Relaxed structures: P63/mmc La(0001) on P63/m Ti3Se4(10-10)

6 cells of La(0001) on 2 of Ti3Se4(10-10), with [11-20] along [0001]; the film is strained by +1.2% and −4.9% in the plane and +2.4% along its normal. The learned potential PET-MAD placed the film on the substrate, for up to three pairs of terminations. DFT then relaxed up to 6 Å on each side of the interface, with the rest of the substrate held and the rest of the film rigid, and the same atoms of each slab alone.

The interface (La24Se32Ti24), relaxed in r2SCAN+rVV10:
80
Lattice="3.568 0 0 0 19.7145 0 0 0 40.32" pbc="T T F"
Ti 2.682 5.456 7.126
Ti 2.682 15.313 7.126
Se 2.675 3.107 7.385
Se 2.675 12.964 7.385
Se 0.896 6.734 8.237
Se 0.896 16.591 8.237
Ti 0.894 4.183 8.937
Ti 0.894 14.04 8.937
Se 0.89 1.992 10.417
Se 0.89 11.849 10.417
Se 2.675 4.961 10.703
Se 2.675 14.818 10.703
Se 2.676 8.645 10.849
Se 2.676 18.502 10.849
Ti 0.894 6.846 10.931
Ti 0.894 16.703 10.931
Ti 2.676 1.151 12.004
Ti 2.676 11.008 12.004
Ti 0.892 3.812 12.206
Ti 0.892 13.669 12.206
Ti 2.676 7.984 13.326
Ti 2.676 17.842 13.326
Se 0.892 6.175 13.384
Se 0.892 16.032 13.384
Se 0.892 0 13.534
Se 0.892 9.857 13.534
Se 2.676 2.958 13.803
Se 2.676 12.815 13.803
Ti 2.676 0.756 15.26
Ti 2.676 10.613 15.26
Se 2.676 8.146 15.961
Se 2.676 18.003 15.961
Se 0.892 1.712 16.798
Se 0.892 11.569 16.798
Ti 0.892 9.101 17.499
Ti 0.892 18.959 17.499
Se 0.914 6.905 19.002
Se 0.868 16.766 19.004
Se 2.675 0.058 19.209
Se 2.676 9.917 19.203
Se 2.659 13.647 19.242
Se 2.693 3.783 19.255
Ti 0.903 1.936 19.435
Ti 0.882 11.8 19.421
Ti 2.703 6.081 20.608
Ti 2.647 15.942 20.607
Ti 0.903 8.819 20.687
Ti 0.877 18.677 20.696
Ti 2.639 13.045 21.643
Ti 2.712 3.181 21.656
Se 0.859 11.223 21.934
Se 0.925 1.36 21.958
Se 0.936 4.941 22.256
Se 2.701 7.971 22.324
Se 0.846 14.802 22.252
Se 2.644 17.818 22.338
La 0.967 9.281 24.391
La 0.803 19.108 24.428
La 2.758 5.93 24.535
La 0.801 12.647 24.644
La 2.577 15.746 24.561
La 1.07 2.835 24.679
La 3.49 1.509 27.695
La 0.262 8.137 27.718
La 2.261 11.45 27.703
La 0.171 14.752 27.746
La 2.029 18.004 27.677
La 2.149 4.863 27.762
La 2.026 0.218 30.702
La 0.242 3.504 30.702
La 2.026 6.79 30.702
La 0.242 10.075 30.702
La 2.026 13.361 30.702
La 0.242 16.647 30.702
La 1.991 2.482 33.512
La 0.207 5.768 33.512
La 1.991 9.054 33.512
La 0.207 12.339 33.512
La 1.991 15.625 33.512
La 0.207 18.911 33.512

The strained slab of P63/mmc La(0001) alone (La24), relaxed in r2SCAN+rVV10:
24
Lattice="3.568 0 0 0 19.7145 0 0 0 22.4" pbc="T T F"
La 0.577 2.591 6.823
La 2.308 5.883 6.807
La 0.575 9.157 6.821
La 2.312 12.454 6.81
La 0.575 15.73 6.82
La 2.311 19.029 6.807
La 0.596 0.689 9.631
La 2.398 3.974 9.618
La 0.593 7.262 9.632
La 2.401 10.543 9.621
La 0.599 13.832 9.628
La 2.399 17.117 9.618
La 0.72 2.744 12.704
La 2.504 6.03 12.704
La 0.72 9.316 12.704
La 2.504 12.601 12.704
La 0.72 15.887 12.704
La 2.504 19.173 12.704
La 2.469 1.722 15.515
La 0.685 5.008 15.515
La 2.469 8.294 15.515
La 0.685 11.579 15.515
La 2.469 14.865 15.515
La 0.685 18.151 15.515

The interface (La24Se32Ti24), relaxed in r2SCAN+rVV10:
80
Lattice="3.568 0 0 0 19.7145 0 0 0 40.32" pbc="T T F"
Se 2.68 3.688 6.646
Se 2.68 13.545 6.646
Ti 0.896 3.926 8.27
Ti 0.896 13.784 8.27
Se 0.892 1.916 9.707
Se 0.892 11.773 9.707
Se 2.676 5.045 9.867
Se 2.676 14.902 9.867
Se 2.677 8.636 10.075
Se 2.677 18.493 10.075
Ti 0.894 6.875 10.359
Ti 0.894 16.732 10.359
Ti 2.676 1.135 11.328
Ti 2.676 10.992 11.328
Ti 0.893 3.797 11.478
Ti 0.893 13.654 11.478
Ti 2.677 7.988 12.597
Ti 2.677 17.845 12.597
Se 0.892 6.175 12.686
Se 0.892 16.032 12.686
Se 0.892 0 12.835
Se 0.892 9.857 12.835
Se 2.676 2.958 13.104
Se 2.676 12.815 13.104
Ti 2.676 0.756 14.561
Ti 2.676 10.613 14.561
Se 2.676 8.146 15.263
Se 2.676 18.003 15.263
Se 0.892 1.712 16.099
Se 0.892 11.569 16.099
Ti 0.892 9.101 16.8
Ti 0.892 18.959 16.8
Se 0.892 6.899 18.258
Se 0.892 16.757 18.258
Se 2.676 0.055 18.517
Se 2.676 9.909 18.518
Se 2.676 3.711 18.622
Se 2.676 13.566 18.617
Ti 0.892 1.896 18.827
Ti 0.892 11.751 18.824
Ti 2.675 6.016 19.829
Ti 2.677 15.871 19.826
Ti 0.892 8.788 19.967
Ti 0.892 18.649 19.963
Ti 2.676 3.124 21.06
Ti 2.676 12.974 21.055
Se 0.892 1.292 21.393
Se 0.892 11.142 21.388
Se 0.89 4.925 21.472
Se 2.675 7.872 21.492
Se 0.894 14.776 21.463
Se 2.676 17.732 21.486
Ti 2.671 5.88 23.08
Ti 2.68 15.733 23.064
La 2.679 9.796 23.642
La 2.674 19.655 23.641
La 0.845 13.038 24.041
La 0.942 3.2 24.06
Se 0.895 7.416 24.51
Se 0.887 17.276 24.489
La 2.694 5.723 26.216
La 2.647 15.554 26.159
La 3.056 1.565 27.312
La 2.319 11.464 27.366
La 1.052 18.267 27.535
La 0.737 8.449 27.555
La 0.956 4.303 28.234
La 0.809 14.229 28.249
La 1.871 2.747 30.938
La 0.087 6.033 30.938
La 1.871 9.319 30.938
La 0.087 12.604 30.938
La 1.871 15.89 30.938
La 0.087 19.176 30.938
La 1.836 0.483 33.748
La 0.052 3.769 33.748
La 1.836 7.055 33.748
La 0.052 10.341 33.748
La 1.836 13.626 33.748
La 0.052 16.912 33.748

The interface (La24Se32Ti24), relaxed in r2SCAN+rVV10:
80
Lattice="3.568 0 0 0 19.7145 0 0 0 40.32" pbc="T T F"
Se 0.892 1.861 7.237
Se 0.892 11.718 7.237
Se 2.675 4.933 7.281
Se 2.675 14.79 7.281
Se 2.674 8.451 7.641
Se 2.674 18.308 7.641
Ti 0.891 6.661 8.003
Ti 0.891 16.518 8.003
Ti 2.674 0.998 8.785
Ti 2.674 10.856 8.785
Ti 0.89 3.801 8.867
Ti 0.89 13.659 8.867
Ti 2.676 7.875 10.162
Ti 2.676 17.732 10.162
Se 0.89 9.776 10.331
Se 0.89 19.634 10.331
Se 0.89 6.035 10.373
Se 0.89 15.892 10.373
Se 2.673 2.919 10.479
Se 2.673 12.777 10.479
Ti 2.676 0.756 12.034
Ti 2.676 10.613 12.034
Se 2.676 8.146 12.736
Se 2.676 18.003 12.736
Se 0.892 1.712 13.572
Se 0.892 11.569 13.572
Ti 0.892 9.101 14.273
Ti 0.892 18.959 14.273
Se 0.892 6.899 15.731
Se 0.892 16.757 15.731
Se 2.676 0 15.999
Se 2.676 9.857 15.999
Se 2.676 3.682 16.149
Se 2.676 13.54 16.149
Ti 0.892 1.873 16.208
Ti 0.892 11.73 16.208
Ti 2.683 6.103 17.376
Ti 2.668 15.959 17.376
Ti 0.891 8.702 17.511
Ti 0.891 18.558 17.511
Se 0.914 1.25 18.614
Ti 2.7 3.064 18.634
Se 0.869 11.107 18.612
Ti 2.651 12.92 18.633
Se 0.916 4.905 18.923
Se 0.867 14.761 18.922
Se 2.679 7.931 19.223
Se 2.669 17.783 19.222
Ti 2.715 5.417 20.762
Ti 2.637 15.273 20.759
La 0.865 9.734 21.147
La 0.911 19.576 21.142
Se 2.764 2.937 21.509
Se 2.585 12.789 21.506
Se 0.936 6.722 22.03
Se 0.846 16.571 22.033
Ti 1.003 4.245 22.917
Ti 0.776 14.094 22.912
La 2.866 1.495 24.229
La 2.477 11.344 24.228
La 2.745 7.32 24.252
La 2.602 17.186 24.255
La 3.529 3.972 26.3
La 1.817 13.834 26.305
La 1.605 0.47 27.161
La 0.185 10.33 27.167
La 0.104 16.997 27.341
La 1.686 7.111 27.351
La 0.113 1.88 30.102
La 1.897 5.166 30.102
La 0.113 8.452 30.102
La 1.897 11.738 30.102
La 0.113 15.023 30.102
La 1.897 18.309 30.102
La 1.862 2.902 32.913
La 0.078 6.188 32.913
La 1.862 9.474 32.913
La 0.078 12.759 32.913
La 1.862 16.045 32.913
La 0.078 19.331 32.913
